Relaxed structures from a DFT study of interstitial C near the interface of SiO2 on 4H-SiC(11-20)

They can include metastable forms and reference structures, such as a clean host or a free molecule. Learned potentials proposed many of the starting structures, and made any amorphous part.

A periodic cell (C81H4O57Si106, charge -1, net moment 1 μB), relaxed in HSE06:
248
Lattice="10.6618 0 0 0 10.0772 0 0.455 0.5969 26.1351" pbc="T T T"
C 8.108 2.114 0.545
Si 2.803 0.15 0.631
C 2.833 2.074 0.592
C 6.418 9.52 0.62
Si 8.12 0.21 0.732
Si 4.575 5.188 0.737
C 4.552 7.075 0.668
Si 6.344 7.621 0.676
Si 1.029 2.633 0.772
Si 6.336 2.726 0.784
C 0.938 4.53 0.792
C 6.34 4.596 0.838
Si 9.926 5.352 0.805
C 10.054 7.22 0.757
C 1.081 9.512 0.759
Si 1.177 7.669 0.905
Si 9.024 2.727 2.149
Si 5.452 0.147 2.168
Si 0.129 0.17 2.231
Si 3.701 2.665 2.192
C 7.274 7.108 2.233
Si 9.05 7.771 2.245
C 3.677 9.615 2.203
C 9.018 9.658 2.243
C 5.465 2.035 2.268
C 0.124 2.054 2.266
C 3.688 4.549 2.253
C 9.031 4.619 2.284
Si 1.916 5.16 2.299
Si 7.254 5.224 2.324
Si 3.723 7.711 2.257
C 1.988 7.03 2.384
C 2.797 2.058 3.744
C 8.137 2.088 3.727
C 6.36 9.616 3.73
Si 2.804 0.166 3.754
Si 8.13 0.195 3.768
Si 1.016 2.678 3.799
Si 6.354 2.681 3.79
C 1.021 4.56 3.826
C 6.353 4.571 3.823
Si 4.582 5.198 3.791
Si 9.915 5.213 3.817
C 4.617 7.098 3.78
C 9.92 7.114 3.791
Si 1.04 7.719 3.832
Si 6.384 7.731 3.773
C 1.031 9.608 3.768
Si 0.137 0.168 5.312
Si 5.467 0.167 5.289
C 0.131 2.058 5.326
C 5.466 2.059 5.319
Si 3.688 2.682 5.296
Si 9.02 2.693 5.298
C 3.692 4.573 5.322
C 9.023 4.58 5.337
Si 1.918 5.202 5.346
Si 7.247 5.208 5.344
C 7.259 7.104 5.314
Si 3.705 7.723 5.313
Si 9.029 7.734 5.322
C 3.692 9.612 5.294
C 9.017 9.625 5.303
C 1.928 7.098 5.352
Si 2.802 0.168 6.839
Si 8.131 0.174 6.843
C 2.798 2.062 6.832
C 8.129 2.067 6.837
C 4.591 7.101 6.842
Si 6.364 7.728 6.847
C 1.025 9.616 6.848
C 6.355 9.616 6.83
Si 1.021 2.686 6.865
Si 6.352 2.687 6.859
C 1.027 4.575 6.873
C 6.358 4.576 6.87
Si 4.584 5.206 6.86
Si 9.915 5.21 6.868
C 9.92 7.106 6.853
Si 1.034 7.727 6.873
C 5.462 2.064 8.391
C 10.791 2.066 8.4
Si 3.684 2.686 8.376
Si 9.016 2.692 8.387
C 3.694 4.575 8.39
C 9.026 4.58 8.393
Si 1.919 5.207 8.409
Si 7.251 5.209 8.402
C 1.925 7.103 8.397
C 7.256 7.104 8.378
Si 3.7 7.725 8.378
Si 9.03 7.73 8.388
C 3.689 9.614 8.373
C 9.018 9.62 8.374
Si 5.464 10.247 8.377
Si 10.794 10.25 8.389
C 2.79 2.059 9.897
C 8.123 2.068 9.917
Si 6.348 2.689 9.938
C 1.033 4.578 9.94
C 6.364 4.578 9.934
Si 4.589 5.205 9.931
Si 9.92 5.211 9.932
C 4.597 7.098 9.896
C 9.928 7.106 9.911
Si 1.036 7.73 9.932
Si 6.37 7.729 9.915
C 1.017 9.622 9.922
C 6.35 9.619 9.911
Si 2.794 10.244 9.916
Si 8.126 10.251 9.914
Si 1.015 2.691 9.95
Si 3.673 2.682 11.432
C 7.284 7.107 11.435
Si 3.708 7.713 11.429
C 3.682 9.604 11.447
C 9.009 9.626 11.439
C 5.448 2.069 11.473
C 10.776 2.082 11.499
Si 9.005 2.698 11.463
C 3.699 4.564 11.459
C 9.038 4.584 11.459
Si 1.93 5.211 11.482
Si 7.262 5.209 11.472
C 1.935 7.104 11.452
Si 9.055 7.736 11.452
Si 5.445 10.255 11.451
Si 10.784 10.261 11.466
C 2.737 2.036 12.9
C 4.653 7.038 12.893
C 8.09 2.063 12.983
Si 6.339 2.694 13.035
C 1.081 4.624 13.043
C 6.382 4.576 13.02
Si 4.599 5.16 13.01
Si 9.946 5.227 13.001
C 9.956 7.114 12.978
Si 1.074 7.741 13.006
Si 6.389 7.741 12.953
C 1.004 9.617 12.987
C 6.307 9.634 12.976
Si 2.766 10.234 12.983
Si 8.085 10.245 12.973
Si 1.018 2.728 13.057
Si 3.569 2.598 14.425
Si 3.857 7.684 14.394
C 8.989 9.572 14.432
Si 8.991 2.738 14.454
C 9.047 4.622 14.521
Si 7.303 5.301 14.509
C 2.076 7.21 14.526
C 7.271 7.166 14.491
Si 9.03 7.726 14.495
C 3.715 9.527 14.478
Si 10.696 10.231 14.481
C 5.359 2.046 14.555
C 10.736 2.038 14.563
C 3.716 4.5 14.582
Si 1.969 5.324 14.608
Si 5.447 10.225 14.57
H 8.505 9.948 15.34
H 2.877 2.077 15.618
O 4.765 7.272 15.721
O 5.474 2.696 15.849
O 6.41 5.025 15.847
O 0.939 5.063 15.822
O 9.76 7.029 15.795
O 0.573 9.495 15.83
O 3.064 9.472 15.787
O 6.202 9.466 15.817
O 8.477 2.22 15.922
Si 1.772 8.418 15.949
O 0.347 2.404 15.951
Si 4.982 4.282 15.981
Si 9.992 5.401 16.04
Si 6.303 7.821 15.963
Si 9.691 2.715 16.962
O 4.347 4.59 17.418
O 6.938 7.487 17.419
O 1.645 7.649 17.351
C 9.509 4.465 17.496
O 9.638 1.824 18.305
O 8.982 4.66 18.65
Si 7.161 8.086 18.92
Si 4.532 4.292 18.986
Si 1.694 7.821 18.954
O 8.589 8.847 18.999
O 5.845 9.01 19.143
O 3.265 8.088 19.23
O 3.944 2.847 19.311
O 6.085 4.33 19.372
O 0.597 8.938 19.365
O 3.796 10.465 19.646
O 1.38 6.502 19.846
Si 9.285 2.104 19.853
O 3.723 5.362 19.859
Si 4.408 9.019 19.863
Si 9.803 9.228 20.02
O 7.735 2.414 20.158
O 7.161 7.072 20.169
Si 3.312 1.748 20.273
O 1.716 1.927 20.288
O 9.627 0.662 20.509
Si 6.898 3.699 20.616
O 10.168 3.151 20.713
Si 2.443 5.703 20.774
Si 0.978 2.954 21.29
O 1.744 4.378 21.357
O 7.726 4.854 21.367
O 9.724 8.41 21.41
O 4.579 8.627 21.422
Si 7.169 6.336 21.599
O 5.825 3.243 21.736
O 3.729 1.798 21.831
O 3.01 6.581 22.024
O 5.654 6.353 22.196
Si 4.395 7.346 22.386
Si 5.025 2.232 22.666
O 8.1 7.003 22.746
O 1.013 2.321 22.797
Si 8.983 8.348 22.828
O 5.913 0.945 23.018
O 7.989 9.57 23.174
Si 7.2 0.666 23.944
O 4.379 7.877 23.915
O 8.099 2.017 23.972
O 4.559 2.926 24.044
O 10.124 8.272 23.987
O 10.051 3.779 24.088
Si 0.868 3.138 24.171
O 2.233 4.024 24.366
O 7.6 4.55 24.474
Si 8.657 3.299 24.775
Si 3.651 3.666 25.13
Si 3.957 8.339 25.386
Si 10.304 8.972 25.42
O 6.487 10.476 25.408
Si 7.774 5.787 25.531
O 7.45 7.406 25.491
O 3.871 9.976 25.499
O 0.777 2.449 25.641
O 4.322 5.091 25.559
O 0.971 9.943 25.553
O 9.157 10.106 25.556
O 9.38 5.649 25.709
O 2.472 7.737 25.726
H 6.019 2.887 25.754
H 1.916 5.525 26.056

A periodic cell (C81H4O57Si106, charge -1, net moment 1 μB), relaxed in HSE06:
248
Lattice="10.6618 0 0 0 10.0772 0 0.455 0.5969 26.1351" pbc="T T T"
C 8.109 2.132 0.547
Si 2.807 0.168 0.632
C 2.835 2.092 0.594
C 6.419 9.54 0.626
Si 8.122 0.227 0.733
Si 4.579 5.208 0.743
C 4.555 7.094 0.669
C 10.057 7.237 0.745
Si 6.347 7.639 0.673
Si 1.03 2.647 0.771
Si 6.337 2.742 0.784
C 0.938 4.544 0.796
C 6.341 4.612 0.841
Si 9.928 5.368 0.805
C 1.086 9.527 0.759
Si 1.18 7.683 0.898
Si 9.025 2.738 2.147
Si 0.132 0.18 2.229
Si 5.456 0.157 2.172
Si 3.703 2.676 2.191
C 7.278 7.12 2.23
Si 9.055 7.782 2.239
C 3.681 9.627 2.204
C 9.021 9.668 2.243
C 5.466 2.046 2.268
C 0.125 2.064 2.265
C 3.69 4.561 2.256
C 9.033 4.63 2.284
Si 1.917 5.17 2.3
Si 7.257 5.236 2.324
Si 3.725 7.723 2.256
C 1.99 7.041 2.38
C 2.798 2.064 3.743
C 8.139 2.093 3.726
C 6.363 9.621 3.732
Si 2.807 0.172 3.752
Si 8.133 0.2 3.767
Si 1.018 2.684 3.796
Si 6.356 2.686 3.788
C 1.023 4.565 3.826
C 6.356 4.577 3.824
Si 4.585 5.204 3.792
Si 9.918 5.218 3.817
C 4.62 7.104 3.779
C 9.923 7.119 3.787
Si 1.043 7.724 3.829
Si 6.387 7.737 3.771
C 1.034 9.614 3.766
Si 0.139 0.167 5.308
Si 5.47 0.167 5.287
C 0.132 2.058 5.322
C 5.468 2.06 5.316
Si 3.69 2.683 5.293
Si 9.022 2.693 5.294
C 3.694 4.573 5.322
C 9.025 4.58 5.337
Si 1.921 5.202 5.345
Si 7.25 5.208 5.343
C 1.93 7.098 5.349
C 7.262 7.104 5.312
Si 3.707 7.723 5.311
Si 9.032 7.733 5.32
C 3.695 9.612 5.292
C 9.02 9.624 5.301
Si 2.804 0.162 6.835
Si 8.133 0.168 6.839
C 2.8 2.056 6.828
C 8.13 2.062 6.831
C 4.593 7.095 6.841
Si 6.367 7.722 6.846
C 1.027 9.61 6.843
C 6.357 9.611 6.828
Si 1.023 2.68 6.858
Si 6.354 2.682 6.855
C 1.029 4.569 6.872
C 6.36 4.571 6.869
Si 4.586 5.2 6.859
Si 9.918 5.205 6.868
C 9.923 7.101 6.852
Si 1.037 7.721 6.871
C 5.463 2.053 8.385
C 10.792 2.054 8.39
Si 3.686 2.675 8.371
Si 9.018 2.68 8.379
C 3.696 4.564 8.389
C 9.028 4.569 8.395
Si 1.921 5.196 8.407
Si 7.253 5.199 8.401
C 1.927 7.091 8.396
C 7.258 7.094 8.377
Si 3.702 7.714 8.377
Si 9.032 7.719 8.387
C 3.691 9.602 8.369
C 9.02 9.608 8.371
Si 5.466 10.236 8.373
Si 10.796 10.238 8.381
C 2.791 2.043 9.889
C 8.123 2.051 9.906
Si 1.017 2.673 9.936
Si 6.35 2.673 9.931
C 1.034 4.561 9.94
C 6.365 4.562 9.933
Si 4.59 5.189 9.929
Si 9.921 5.194 9.934
C 4.598 7.083 9.896
C 9.928 7.088 9.914
Si 1.038 7.712 9.931
Si 6.372 7.713 9.914
C 1.019 9.604 9.912
C 6.35 9.603 9.906
Si 2.795 10.227 9.91
Si 8.127 10.233 9.908
Si 3.676 2.662 11.422
Si 9.005 2.674 11.447
C 7.283 7.086 11.436
Si 3.708 7.693 11.429
C 3.682 9.583 11.441
C 9.009 9.601 11.434
Si 5.444 10.234 11.444
C 5.449 2.049 11.464
C 10.776 2.058 11.477
C 3.699 4.544 11.456
C 9.038 4.561 11.465
Si 1.931 5.189 11.482
Si 7.26 5.189 11.472
C 1.936 7.08 11.453
Si 9.056 7.712 11.458
Si 10.785 10.235 11.451
C 2.743 2.01 12.887
C 4.648 7.017 12.898
C 8.084 2.03 12.958
Si 1.027 2.699 13.019
Si 6.335 2.67 13.024
C 1.079 4.597 13.047
C 6.378 4.553 13.018
Si 4.593 5.139 13.009
Si 9.946 5.198 13.011
C 9.957 7.082 12.991
Si 1.077 7.708 13.01
Si 6.385 7.717 12.953
C 1.007 9.579 12.965
C 6.301 9.61 12.97
Si 2.765 10.207 12.976
Si 8.08 10.21 12.965
Si 3.568 2.575 14.417
Si 8.994 2.696 14.408
Si 3.855 7.661 14.404
C 8.985 9.529 14.424
Si 10.691 10.186 14.439
C 5.358 2.026 14.545
C 10.742 1.991 14.486
C 9.037 4.578 14.535
Si 7.293 5.273 14.51
C 7.265 7.137 14.49
C 2.071 7.182 14.544
Si 9.026 7.68 14.513
C 3.707 9.504 14.479
C 3.71 4.475 14.58
Si 1.959 5.297 14.623
Si 5.441 10.206 14.561
H 8.515 9.919 15.332
H 2.885 2.045 15.609
O 4.771 7.259 15.729
O 5.477 2.676 15.84
O 0.922 5.032 15.838
O 9.716 6.951 15.83
O 0.564 9.472 15.8
O 3.06 9.453 15.791
O 6.204 9.457 15.804
O 8.51 2.123 15.865
O 0.408 2.319 15.863
O 6.411 4.999 15.853
Si 4.977 4.26 15.978
Si 6.31 7.814 15.964
Si 1.765 8.403 15.966
Si 9.969 5.324 16.071
Si 9.76 2.561 16.865
O 4.331 4.598 17.397
O 6.976 7.517 17.411
O 1.601 7.673 17.384
C 9.552 4.264 17.475
O 9.75 1.741 18.23
O 9.177 4.196 18.734
Si 7.159 8.174 18.902
Si 4.492 4.41 18.986
Si 1.601 7.941 18.986
O 8.518 9.037 18.984
O 5.779 8.992 19.103
O 3.157 8.256 19.266
O 0.509 9.078 19.317
O 3.908 2.988 19.379
O 6.037 4.483 19.399
O 3.885 0.526 19.628
Si 9.298 2.425 19.678
O 3.652 5.531 19.758
O 1.309 6.635 19.914
Si 4.371 9.111 19.861
Si 9.738 9.495 19.988
O 7.709 2.546 20.057
O 7.244 7.133 20.125
Si 3.307 1.834 20.291
O 1.71 1.974 20.291
O 9.582 0.929 20.441
Si 6.86 3.775 20.604
O 10.19 3.295 20.749
Si 2.417 5.801 20.763
Si 0.985 3.021 21.291
O 1.8 4.432 21.337
O 7.714 4.913 21.356
O 4.553 8.723 21.42
O 9.685 8.653 21.379
Si 7.206 6.414 21.563
O 5.812 3.287 21.729
O 3.708 1.849 21.854
O 3.032 6.641 22.017
O 5.689 6.467 22.149
Si 4.408 7.425 22.368
Si 5.015 2.281 22.669
O 8.171 7.063 22.687
O 1.035 2.377 22.795
Si 8.992 8.446 22.796
O 5.893 0.992 23.029
O 7.943 9.592 23.214
O 4.398 7.917 23.911
Si 7.175 0.709 23.956
O 8.09 2.046 23.979
O 4.565 2.979 24.049
O 10.139 8.339 23.954
O 10.051 3.806 24.097
Si 0.87 3.172 24.173
O 2.229 4.065 24.383
O 7.599 4.577 24.472
Si 8.656 3.326 24.774
Si 3.648 3.699 25.136
Si 3.963 8.361 25.383
Si 10.311 8.999 25.405
O 6.477 10.52 25.426
Si 7.773 5.807 25.533
O 7.448 7.423 25.487
O 3.875 9.996 25.501
O 0.781 2.467 25.638
O 4.318 5.123 25.568
O 0.981 9.964 25.552
O 9.165 10.13 25.561
O 9.378 5.666 25.714
O 2.479 7.753 25.721
H 6.018 2.913 25.754
H 1.916 5.542 26.061

A periodic cell (C81H4O57Si106, charge -2), relaxed in HSE06:
248
Lattice="10.6618 0 0 0 10.0772 0 0.455 0.5969 26.1351" pbc="T T T"
C 8.104 2.136 0.549
Si 2.803 0.17 0.63
C 2.826 2.094 0.594
C 6.414 9.544 0.622
Si 8.118 0.231 0.733
Si 4.572 5.209 0.742
C 4.549 7.096 0.668
C 10.053 7.241 0.742
Si 6.34 7.643 0.67
Si 1.02 2.646 0.757
Si 6.333 2.746 0.784
C 0.932 4.545 0.789
C 6.334 4.616 0.84
Si 9.922 5.372 0.802
C 1.082 9.53 0.758
Si 1.176 7.686 0.897
Si 9.021 2.741 2.147
Si 0.128 0.182 2.227
Si 5.453 0.16 2.171
Si 3.697 2.678 2.19
C 7.274 7.123 2.227
Si 9.051 7.785 2.237
C 3.677 9.629 2.203
C 9.017 9.671 2.243
C 5.462 2.048 2.267
C 0.121 2.066 2.257
C 3.685 4.562 2.255
C 9.029 4.633 2.281
Si 1.912 5.171 2.295
Si 7.253 5.238 2.322
Si 3.721 7.725 2.255
C 1.986 7.042 2.377
C 2.796 2.064 3.742
C 8.136 2.095 3.726
C 6.361 9.623 3.731
Si 2.805 0.173 3.753
Si 8.131 0.202 3.769
Si 1.015 2.684 3.792
Si 6.354 2.688 3.789
C 1.02 4.566 3.821
C 6.353 4.579 3.821
Si 4.581 5.205 3.791
Si 9.915 5.219 3.815
C 4.617 7.105 3.777
C 9.92 7.121 3.785
Si 1.04 7.724 3.828
Si 6.384 7.738 3.771
C 1.032 9.615 3.763
Si 0.139 0.168 5.309
Si 5.469 0.167 5.29
C 0.132 2.058 5.318
C 5.467 2.06 5.316
Si 3.688 2.683 5.295
Si 9.021 2.694 5.296
C 3.693 4.574 5.32
C 9.025 4.581 5.333
Si 1.919 5.202 5.342
Si 7.249 5.208 5.344
C 1.928 7.098 5.347
C 7.26 7.105 5.31
Si 3.706 7.723 5.312
Si 9.03 7.734 5.321
C 3.694 9.613 5.291
C 9.019 9.625 5.301
Si 2.805 0.162 6.838
Si 8.134 0.168 6.844
C 2.801 2.056 6.827
C 8.132 2.062 6.834
C 4.593 7.095 6.839
Si 6.367 7.722 6.848
C 1.028 9.61 6.842
C 6.358 9.61 6.828
Si 1.023 2.681 6.859
Si 6.355 2.682 6.858
C 1.03 4.569 6.867
C 6.361 4.571 6.866
Si 4.586 5.199 6.859
Si 9.917 5.204 6.868
C 9.922 7.101 6.851
Si 1.036 7.721 6.872
C 5.466 2.052 8.386
C 10.795 2.054 8.388
Si 3.689 2.674 8.374
Si 9.021 2.681 8.387
C 3.698 4.563 8.386
C 9.03 4.568 8.389
Si 1.922 5.194 8.407
Si 7.255 5.196 8.403
C 1.928 7.091 8.394
C 7.259 7.092 8.376
Si 3.703 7.712 8.38
Si 9.034 7.717 8.393
C 3.693 9.601 8.369
C 9.021 9.607 8.373
Si 5.468 10.235 8.378
Si 10.798 10.238 8.386
C 2.796 2.041 9.889
C 8.129 2.049 9.914
Si 1.02 2.673 9.939
Si 6.356 2.672 9.938
C 1.037 4.56 9.932
C 6.369 4.561 9.931
Si 4.593 5.186 9.932
Si 9.923 5.19 9.935
C 4.6 7.081 9.895
C 9.93 7.087 9.916
Si 1.039 7.71 9.935
Si 6.376 7.71 9.919
C 1.022 9.602 9.912
C 6.354 9.6 9.907
Si 2.798 10.226 9.915
Si 8.131 10.232 9.918
Si 3.684 2.659 11.426
C 7.287 7.083 11.437
Si 3.711 7.689 11.433
C 3.687 9.58 11.442
C 9.013 9.598 11.44
Si 5.45 10.232 11.45
C 5.459 2.046 11.467
C 10.782 2.054 11.473
Si 9.012 2.674 11.466
C 3.702 4.541 11.453
C 9.045 4.559 11.458
Si 1.931 5.185 11.481
Si 7.269 5.183 11.477
C 1.939 7.077 11.452
Si 9.061 7.708 11.471
Si 10.789 10.233 11.457
C 2.751 2.006 12.885
C 4.653 7.012 12.897
C 8.102 2.027 12.987
Si 1.032 2.698 13.017
Si 6.352 2.666 13.034
C 6.38 4.547 13.015
C 1.083 4.592 13.034
Si 4.598 5.131 13.012
Si 9.944 5.195 13.024
C 9.962 7.081 12.999
Si 1.079 7.704 13.016
Si 6.392 7.712 12.959
C 1.011 9.576 12.966
C 6.308 9.606 12.971
Si 2.767 10.205 12.98
Si 8.09 10.209 12.984
Si 3.576 2.571 14.417
Si 3.856 7.653 14.405
C 8.992 9.518 14.439
Si 10.695 10.19 14.449
C 5.366 2.02 14.545
C 10.77 1.993 14.49
Si 9.019 2.714 14.455
C 9.039 4.589 14.523
Si 7.311 5.266 14.505
C 7.27 7.133 14.491
C 2.075 7.174 14.544
Si 9.041 7.659 14.546
C 3.711 9.497 14.479
C 3.715 4.469 14.579
Si 1.951 5.283 14.621
Si 5.444 10.2 14.563
H 8.534 9.927 15.347
H 2.905 2.029 15.609
O 4.773 7.251 15.726
O 0.5 2.309 15.846
O 5.485 2.668 15.839
O 0.918 5.008 15.814
O 6.417 4.996 15.845
O 3.068 9.44 15.792
O 6.203 9.448 15.804
O 0.574 9.463 15.798
O 8.6 2.171 15.928
O 9.71 6.922 15.86
Si 4.989 4.254 15.977
Si 6.313 7.804 15.961
Si 1.768 8.392 15.969
Si 9.972 5.275 16.163
Si 9.906 2.626 16.912
O 4.344 4.588 17.397
O 6.972 7.509 17.41
O 1.612 7.675 17.392
C 9.782 4.28 17.605
O 9.808 1.681 18.208
O 8.868 3.959 18.627
Si 7.154 8.171 18.897
Si 4.482 4.425 18.99
Si 1.575 7.964 18.99
O 8.495 9.053 18.979
O 5.76 8.965 19.099
O 3.123 8.313 19.284
O 0.481 9.098 19.299
O 3.875 3.019 19.403
O 6.015 4.496 19.43
Si 9.228 2.476 19.576
O 3.942 0.56 19.66
O 3.635 5.567 19.728
O 1.295 6.672 19.943
Si 4.365 9.125 19.868
Si 9.716 9.552 19.966
O 7.66 2.491 20.149
O 7.249 7.132 20.122
Si 3.3 1.848 20.308
O 1.704 1.945 20.297
O 9.547 0.973 20.426
O 10.181 3.336 20.642
Si 6.853 3.77 20.615
Si 2.404 5.805 20.748
Si 0.942 3.029 21.229
O 1.794 4.426 21.305
O 7.717 4.91 21.364
O 4.546 8.72 21.427
O 9.675 8.697 21.365
Si 7.216 6.412 21.557
O 5.784 3.34 21.761
O 3.692 1.867 21.877
O 3.04 6.619 22.018
O 5.702 6.476 22.159
Si 4.408 7.415 22.363
Si 5.007 2.301 22.672
O 8.186 7.07 22.677
O 0.982 2.409 22.757
Si 8.992 8.463 22.776
O 5.892 1.01 23.023
O 7.932 9.59 23.227
Si 7.17 0.717 23.948
O 4.39 7.909 23.911
O 10.137 8.353 23.944
O 8.094 2.048 23.984
O 4.567 2.968 24.075
Si 0.859 3.181 24.146
O 10.043 3.83 24.11
O 2.226 4.063 24.368
O 7.589 4.58 24.475
Si 8.651 3.332 24.773
Si 3.638 3.701 25.135
Si 3.958 8.359 25.378
Si 10.309 9.003 25.397
O 6.472 10.53 25.424
Si 7.764 5.813 25.53
O 7.437 7.428 25.484
O 0.981 9.964 25.549
O 3.871 9.995 25.501
O 0.781 2.47 25.616
O 4.306 5.125 25.57
O 9.166 10.135 25.565
O 9.368 5.68 25.715
O 2.474 7.754 25.721
H 6.016 2.917 25.754
H 1.908 5.543 26.053
